Relaxed structures from a DFT study of SiMe4 adsorbed on hydroxylated monoclinic HfO2(-111), with 2.3 terminal OH and 2.3 bridging OH per nm²

They can include metastable forms and reference structures, such as a clean host or a free molecule. Learned potentials proposed many of the starting structures, and made any amorphous part.

A slab (C4H24Hf36O78Si), relaxed in r2SCAN+rVV10 with the first 45 atoms held:
143
Lattice="11.8704 0 0 -4.9449 11.0328 0 0 0 32" pbc="T T F"
H 5.751 0.775 5.004
H 0.148 4.439 5
H 6.411 8.122 5.001
O 6.536 0.742 5.556
O 0.933 4.409 5.553
O 7.196 8.091 5.554
H 7.313 2.317 5.789
H 1.708 5.995 5.787
H -3.897 9.674 5.787
O 7.827 3.063 6.194
O 2.221 6.74 6.193
O -3.384 10.418 6.194
O 10.59 0.437 6.717
O 4.985 4.115 6.717
O -0.62 7.793 6.717
O 4.18 0.523 6.891
O -1.425 4.201 6.891
O 4.84 7.878 6.891
O 1.743 1.992 7.309
Hf 9.5 2.307 7.263
O 8.008 5.67 7.308
Hf 3.895 5.984 7.263
O 2.403 9.348 7.307
Hf -1.71 9.662 7.263
Hf 6.26 0.164 7.485
O 8.253 0.694 7.528
Hf 3.756 2.563 7.468
Hf 0.655 3.841 7.484
O 2.648 4.372 7.528
Hf -1.849 6.241 7.467
Hf 6.92 7.519 7.484
O -2.957 8.05 7.527
Hf 4.416 9.918 7.467
Hf 0.508 0.409 7.787
Hf 6.774 4.087 7.787
Hf 1.168 7.764 7.787
O 5.817 2.115 8.188
O 0.213 5.793 8.187
O 6.478 9.47 8.187
O -0.555 2.245 8.378
O 5.71 5.923 8.378
O 0.104 9.6 8.378
O 8.502 3.201 8.729
O 2.897 6.879 8.728
O -2.708 10.556 8.728
O 3.698 2.767 9.434
O -1.904 6.449 9.438
O 4.36 10.122 9.434
O 6.614 0.145 9.784
O 1.007 3.83 9.789
O 7.277 7.503 9.791
O 0.205 0.3 9.939
O 6.47 3.977 9.938
O 0.866 7.654 9.94
Hf 5.491 1.976 10.295
Hf -0.119 5.659 10.304
Hf 6.154 9.332 10.296
Hf -0.268 2.28 10.55
Hf 5.998 5.956 10.543
Hf 0.394 9.631 10.547
O 4.225 0.413 10.616
O -1.383 4.091 10.614
O 4.885 7.769 10.611
O 9.627 1.679 10.678
O 4.019 5.36 10.675
O -1.582 9.037 10.683
Hf 8.512 3.49 10.752
Hf 2.907 7.173 10.752
Hf -2.699 10.851 10.75
Hf 8.361 0.117 10.985
Hf 2.755 3.798 10.984
Hf -2.842 7.473 10.998
O 1.768 1.798 11.352
O 8.036 5.469 11.356
O 2.433 9.148 11.356
O 7.234 1.945 11.499
O 1.63 5.629 11.512
O -3.971 9.308 11.506
O 4.551 3.006 11.845
O 5.21 10.358 11.847
O -1.054 6.675 11.868
O -0.279 2.552 12.582
O 5.981 6.218 12.573
O 0.39 9.899 12.576
O 8.802 3.503 12.916
O 3.205 7.203 12.921
O -2.406 10.889 12.916
O 2.428 3.662 13.082
O -3.183 7.341 13.094
O 3.088 11.014 13.085
Hf 1.473 1.684 13.505
Hf 7.73 5.352 13.496
Hf 2.134 9.037 13.512
O 5.6 1.395 13.742
O 6.258 8.747 13.746
Hf 7.593 1.923 13.805
Hf 4.497 3.211 13.808
O -0.005 5.072 13.798
Hf 1.989 5.605 13.8
Hf -1.114 6.892 13.849
Hf -3.616 9.289 13.801
Hf 5.157 10.565 13.81
O 0.242 0.099 13.993
O 6.508 3.772 14.004
Hf 5.009 7.147 14.037
O 0.911 7.453 13.994
Hf -0.598 10.827 14.031
Hf -1.267 3.461 14.058
O 9.671 1.559 14.41
O 4.063 5.247 14.408
O -1.548 8.944 14.391
O -2.363 5.32 14.527
O 3.267 1.666 14.571
O 3.924 9.018 14.577
O 0.446 2.702 15.096
O 6.69 6.389 15.101
O 1.078 10.069 15.103
H 0.967 3.448 15.491
H 7.202 7.141 15.497
H 1.594 10.815 15.506
O 7.313 1.353 15.738
O 1.738 5.01 15.745
O -3.905 8.719 15.738
H 2.561 4.963 16.241
H -0.174 6.319 16.206
H 8.109 1.33 16.277
H -1.872 6.977 16.325
H -3.127 8.733 16.302
H 9.054 4.08 16.711
H -1.145 3.414 16.784
C -0.946 6.744 16.861
H -0.545 7.673 17.273
C 9.915 3.883 17.356
H 9.611 3.143 18.102
Si -1.361 5.466 18.177
H 0.964 4.731 18.525
H 8.244 6.351 18.655
C 0.171 5.101 19.179
C -2.733 6.144 19.25
H 0.542 5.997 19.683
H -2.435 7.075 19.738
H -0.019 4.343 19.943
H 8.855 5.436 20.034

A slab (C4H24Hf36O78Si), relaxed in r2SCAN+rVV10 with the first 45 atoms held:
143
Lattice="11.8704 0 0 -4.9449 11.0328 0 0 0 32" pbc="T T F"
H 5.751 0.775 5.004
H 0.148 4.439 5
H 6.411 8.122 5.001
O 6.536 0.742 5.556
O 0.933 4.409 5.553
O 7.196 8.091 5.554
H 7.313 2.317 5.789
H 1.708 5.995 5.787
H -3.897 9.674 5.787
O 7.827 3.063 6.194
O 2.221 6.74 6.193
O -3.384 10.418 6.194
O 10.59 0.437 6.717
O 4.985 4.115 6.717
O -0.62 7.793 6.717
O 4.18 0.523 6.891
O -1.425 4.201 6.891
O 4.84 7.878 6.891
O 1.743 1.992 7.309
Hf 9.5 2.307 7.263
O 8.008 5.67 7.308
Hf 3.895 5.984 7.263
O 2.403 9.348 7.307
Hf -1.71 9.662 7.263
Hf 6.26 0.164 7.485
O 8.253 0.694 7.528
Hf 3.756 2.563 7.468
Hf 0.655 3.841 7.484
O 2.648 4.372 7.528
Hf -1.849 6.241 7.467
Hf 6.92 7.519 7.484
O -2.957 8.05 7.527
Hf 4.416 9.918 7.467
Hf 0.508 0.409 7.787
Hf 6.774 4.087 7.787
Hf 1.168 7.764 7.787
O 5.817 2.115 8.188
O 0.213 5.793 8.187
O 6.478 9.47 8.187
O -0.555 2.245 8.378
O 5.71 5.923 8.378
O 0.104 9.6 8.378
O 8.502 3.201 8.729
O 2.897 6.879 8.728
O -2.708 10.556 8.728
O 3.7 2.767 9.435
O -1.907 6.444 9.434
O 4.361 10.126 9.438
O 6.617 0.148 9.791
O 1.008 3.823 9.784
O 7.272 7.507 9.789
O 0.206 0.299 9.94
O 6.471 3.978 9.94
O 0.865 7.655 9.938
Hf 5.493 1.977 10.296
Hf -0.114 5.653 10.294
Hf 6.147 9.336 10.304
Hf -0.266 2.276 10.547
Hf 5.997 5.957 10.55
Hf 0.393 9.633 10.543
O 4.224 0.414 10.612
O -1.38 4.091 10.616
O 4.882 7.768 10.615
O 9.628 1.682 10.683
O 4.021 5.356 10.677
O -1.586 9.037 10.676
Hf 8.511 3.497 10.751
Hf 2.907 7.168 10.752
Hf -2.699 10.85 10.752
Hf 8.368 0.117 10.998
Hf 2.755 3.794 10.985
Hf -2.85 7.475 10.984
O 1.772 1.793 11.356
O 8.033 5.475 11.352
O 2.43 9.146 11.356
O 7.239 1.952 11.506
O 1.629 5.623 11.499
O -3.976 9.306 11.512
O 4.55 3.003 11.847
O -1.055 6.684 11.845
O 5.212 10.353 11.868
O -0.271 2.543 12.576
O 5.986 6.229 12.583
O 0.376 9.895 12.573
O 8.804 3.534 12.916
O 3.197 7.181 12.916
O -2.401 10.88 12.921
O 2.427 3.658 13.085
O -3.177 7.339 13.083
O 3.082 11.018 13.094
Hf 1.473 1.682 13.512
Hf 7.738 5.362 13.505
Hf 2.125 9.029 13.495
O 5.598 1.391 13.745
O -0.006 5.072 13.742
Hf 7.593 1.934 13.8
Hf 4.496 3.21 13.811
Hf 1.987 5.601 13.805
Hf -1.108 6.889 13.808
O 6.259 8.749 13.796
Hf -3.617 9.283 13.8
Hf 5.151 10.57 13.849
O 0.25 0.097 13.995
Hf -1.259 3.472 14.031
O 6.507 3.776 13.994
O 0.902 7.449 14.005
Hf -0.597 10.824 14.038
Hf 4.998 7.138 14.058
O 9.661 1.588 14.39
O 4.065 5.236 14.409
O -1.543 8.924 14.408
O 3.903 8.998 14.526
O 3.264 1.662 14.577
O -2.338 5.343 14.572
O 0.418 2.715 15.103
O 6.71 6.38 15.096
O 1.085 10.066 15.101
H 0.934 3.46 15.506
H 7.23 7.127 15.491
H 1.597 10.818 15.495
O 7.304 1.362 15.737
O 1.707 5.032 15.739
O -3.87 8.688 15.745
H -3.05 8.643 16.245
H 6.087 9.98 16.219
H 8.082 1.375 16.301
H 2.502 5.011 16.278
H 4.396 10.66 16.316
H 3.434 7.723 16.686
H 5.115 7.084 16.777
C 5.309 10.41 16.864
H 10.66 0.297 17.29
C 4.291 7.541 17.339
H 3.989 6.799 18.084
Si 4.853 9.133 18.168
H 7.167 8.399 18.596
H 2.572 10.017 18.559
C 6.353 8.775 19.221
C 3.442 9.811 19.189
H 6.709 9.676 19.727
H 3.721 10.743 19.686
H 6.14 8.025 19.985
H 3.13 9.104 19.962

A slab (C4H24Hf36O78Si), relaxed in r2SCAN+rVV10 with the first 45 atoms held:
143
Lattice="11.8704 0 0 -4.9449 11.0328 0 0 0 32" pbc="T T F"
H 5.751 0.775 5.004
H 0.148 4.439 5
H 6.411 8.122 5.001
O 6.536 0.742 5.556
O 0.933 4.409 5.553
O 7.196 8.091 5.554
H 7.313 2.317 5.789
H 1.708 5.995 5.787
H -3.897 9.674 5.787
O 7.827 3.063 6.194
O 2.221 6.74 6.193
O -3.384 10.418 6.194
O 10.59 0.437 6.717
O 4.985 4.115 6.717
O -0.62 7.793 6.717
O 4.18 0.523 6.891
O -1.425 4.201 6.891
O 4.84 7.878 6.891
O 1.743 1.992 7.309
Hf 9.5 2.307 7.263
O 8.008 5.67 7.308
Hf 3.895 5.984 7.263
O 2.403 9.348 7.307
Hf -1.71 9.662 7.263
Hf 6.26 0.164 7.485
O 8.253 0.694 7.528
Hf 3.756 2.563 7.468
Hf 0.655 3.841 7.484
O 2.648 4.372 7.528
Hf -1.849 6.241 7.467
Hf 6.92 7.519 7.484
O -2.957 8.05 7.527
Hf 4.416 9.918 7.467
Hf 0.508 0.409 7.787
Hf 6.774 4.087 7.787
Hf 1.168 7.764 7.787
O 5.817 2.115 8.188
O 0.213 5.793 8.187
O 6.478 9.47 8.187
O -0.555 2.245 8.378
O 5.71 5.923 8.378
O 0.104 9.6 8.378
O 8.502 3.201 8.729
O 2.897 6.879 8.728
O -2.708 10.556 8.728
O 3.7 2.772 9.441
O -1.905 6.443 9.434
O 4.358 10.12 9.433
O 6.61 0.153 9.787
O 1.013 3.825 9.793
O 7.273 7.501 9.784
O 0.205 0.3 9.938
O 6.47 3.976 9.941
O 0.864 7.652 9.939
Hf 5.483 1.983 10.308
Hf -0.111 5.653 10.297
Hf 6.151 9.331 10.294
Hf -0.266 2.278 10.547
Hf 5.998 5.953 10.545
Hf 0.392 9.633 10.543
O 4.222 0.413 10.617
O -1.38 4.091 10.613
O 4.883 7.769 10.616
O 9.624 1.682 10.676
O 4.022 5.358 10.686
O -1.585 9.035 10.676
Hf 8.512 3.495 10.752
Hf 2.905 7.173 10.751
Hf -2.701 10.848 10.752
Hf 8.359 0.118 10.98
Hf 2.764 3.791 11.005
Hf -2.849 7.472 10.984
O 2.426 9.152 11.349
O 1.768 1.792 11.36
O 8.037 5.471 11.355
O 7.235 1.951 11.512
O 1.633 5.626 11.512
O -3.977 9.301 11.5
O -1.055 6.681 11.848
O 5.21 10.363 11.843
O 4.547 2.993 11.877
O -0.284 2.539 12.577
O 5.996 6.226 12.572
O 0.381 9.897 12.574
O 8.809 3.527 12.919
O 3.19 7.219 12.916
O -2.414 10.864 12.914
O 2.422 3.653 13.105
O -3.18 7.337 13.083
O 3.083 11.013 13.076
Hf 1.464 1.675 13.51
Hf 7.734 5.359 13.51
Hf 2.126 9.04 13.509
O -0.013 5.071 13.749
O 6.255 8.752 13.735
O 5.597 1.392 13.781
Hf 7.592 1.926 13.788
Hf 1.983 5.611 13.802
Hf -1.114 6.888 13.812
Hf -3.623 9.28 13.802
Hf 5.153 10.569 13.806
Hf 4.484 3.206 13.868
O 0.238 0.092 14.009
Hf -1.26 3.47 14.041
O 6.515 3.772 13.992
Hf 5.001 7.156 14.021
O 0.898 7.453 14.002
Hf -0.607 10.815 14.037
O 9.663 1.569 14.402
O 4.054 5.274 14.372
O -1.55 8.921 14.412
O 3.243 1.628 14.563
O -2.347 5.344 14.576
O 3.921 9.027 14.572
O 0.416 2.712 15.102
O 6.667 6.392 15.102
O 1.072 10.059 15.1
H 0.934 3.462 15.498
H 7.185 7.148 15.495
H 1.6 10.806 15.491
O 7.348 1.282 15.721
O 1.712 5.012 15.731
O 7.958 8.679 15.728
H 8.172 1.206 16.21
H 5.416 2.482 16.178
H 4.901 4.222 16.242
H 2.498 4.965 16.281
H -3.124 8.634 16.275
C 4.922 3.262 16.77
H 3.906 2.945 17.016
H 8.174 3.413 17.106
H 7.565 5.064 17.208
C 7.673 4.129 17.763
Si 6.004 3.476 18.296
H 6.593 1.081 18.446
H 8.324 4.314 18.62
H 5.063 5.68 18.951
C 6.174 1.816 19.138
C 5.182 4.71 19.44
H 5.204 1.44 19.473
H 4.192 4.369 19.751
H 6.827 1.87 20.012
H 5.775 4.87 20.344

A slab (C4H24Hf36O78Si), relaxed in r2SCAN+rVV10 with the first 45 atoms held:
143
Lattice="11.8704 0 0 -4.9449 11.0328 0 0 0 32" pbc="T T F"
H 5.751 0.775 5.004
H 0.148 4.439 5
H 6.411 8.122 5.001
O 6.536 0.742 5.556
O 0.933 4.409 5.553
O 7.196 8.091 5.554
H 7.313 2.317 5.789
H 1.708 5.995 5.787
H -3.897 9.674 5.787
O 7.827 3.063 6.194
O 2.221 6.74 6.193
O -3.384 10.418 6.194
O 10.59 0.437 6.717
O 4.985 4.115 6.717
O -0.62 7.793 6.717
O 4.18 0.523 6.891
O -1.425 4.201 6.891
O 4.84 7.878 6.891
O 1.743 1.992 7.309
Hf 9.5 2.307 7.263
O 8.008 5.67 7.308
Hf 3.895 5.984 7.263
O 2.403 9.348 7.307
Hf -1.71 9.662 7.263
Hf 6.26 0.164 7.485
O 8.253 0.694 7.528
Hf 3.756 2.563 7.468
Hf 0.655 3.841 7.484
O 2.648 4.372 7.528
Hf -1.849 6.241 7.467
Hf 6.92 7.519 7.484
O -2.957 8.05 7.527
Hf 4.416 9.918 7.467
Hf 0.508 0.409 7.787
Hf 6.774 4.087 7.787
Hf 1.168 7.764 7.787
O 5.817 2.115 8.188
O 0.213 5.793 8.187
O 6.478 9.47 8.187
O -0.555 2.245 8.378
O 5.71 5.923 8.378
O 0.104 9.6 8.378
O 8.502 3.201 8.729
O 2.897 6.879 8.728
O -2.708 10.556 8.728
O 3.7 2.766 9.435
O -1.907 6.444 9.433
O 4.361 10.128 9.44
O 6.618 0.148 9.793
O 1.008 3.824 9.784
O 7.271 7.509 9.787
O 0.205 0.298 9.941
O 6.47 3.975 9.939
O 0.866 7.656 9.938
Hf 5.494 1.976 10.297
Hf -0.114 5.654 10.294
Hf 6.145 9.338 10.307
Hf -0.267 2.276 10.545
Hf 5.997 5.956 10.543
Hf 0.394 9.634 10.547
O 4.225 0.414 10.613
O -1.382 4.092 10.616
O 4.882 7.769 10.616
O 9.627 1.681 10.686
O 4.021 5.358 10.676
O -1.585 9.038 10.676
Hf 8.51 3.496 10.752
Hf 2.905 7.171 10.752
Hf -2.697 10.851 10.751
Hf 8.369 0.114 11.005
Hf 2.756 3.795 10.984
Hf -2.851 7.474 10.98
O 8.032 5.476 11.349
O 1.773 1.794 11.354
O 2.429 9.148 11.361
O 7.239 1.948 11.511
O 1.629 5.625 11.5
O -3.974 9.307 11.512
O 4.551 3.005 11.848
O -1.055 6.686 11.843
O 5.208 10.348 11.877
O -0.268 2.549 12.571
O 5.986 6.221 12.574
O 0.377 9.896 12.578
O 8.795 3.542 12.915
O 3.192 7.189 12.915
O -2.4 10.883 12.919
O 2.426 3.661 13.082
O -3.181 7.337 13.076
O 3.083 11.009 13.105
Hf 1.471 1.682 13.507
Hf 7.732 5.364 13.509
Hf 2.126 9.032 13.511
O -0.01 5.076 13.734
O 5.594 1.395 13.75
Hf 7.589 1.934 13.802
Hf 4.492 3.212 13.811
Hf 1.984 5.604 13.802
Hf -1.111 6.892 13.805
O 6.258 8.749 13.781
Hf -3.618 9.282 13.789
Hf 5.146 10.561 13.866
O 0.252 0.096 13.991
Hf -1.264 3.481 14.019
O 6.504 3.776 14.002
Hf 5 7.139 14.038
O 0.9 7.449 14.009
Hf -0.599 10.826 14.042
O 9.661 1.597 14.369
O 4.055 5.245 14.412
O -1.546 8.925 14.403
O 3.259 1.669 14.574
O -2.343 5.35 14.571
O 3.906 8.987 14.566
O 0.402 2.717 15.101
O 6.678 6.381 15.1
O 1.077 10.068 15.103
H 0.919 3.473 15.492
H 7.206 7.129 15.491
H 1.596 10.817 15.499
O 7.321 1.335 15.73
O 1.692 5.001 15.728
O -3.863 8.629 15.719
H 10.537 0.552 16.199
H -3.04 8.549 16.21
H 6.103 9.841 16.216
H 8.109 1.288 16.278
H 2.48 4.956 16.275
C 5.634 10.656 16.779
H 1.443 1.37 17.017
H 4.627 10.358 17.08
H -2.958 10.724 17.055
C 1.52 0.482 17.648
Si 6.759 10.981 18.255
H 2.186 0.714 18.483
H 7.278 8.595 18.642
H -0.998 2.244 18.69
C 10.948 1.324 19.275
C 6.892 9.41 19.259
H 9.944 1.064 19.619
H 5.918 9.101 19.646
H 7.564 9.534 20.112
H -0.318 1.545 20.157
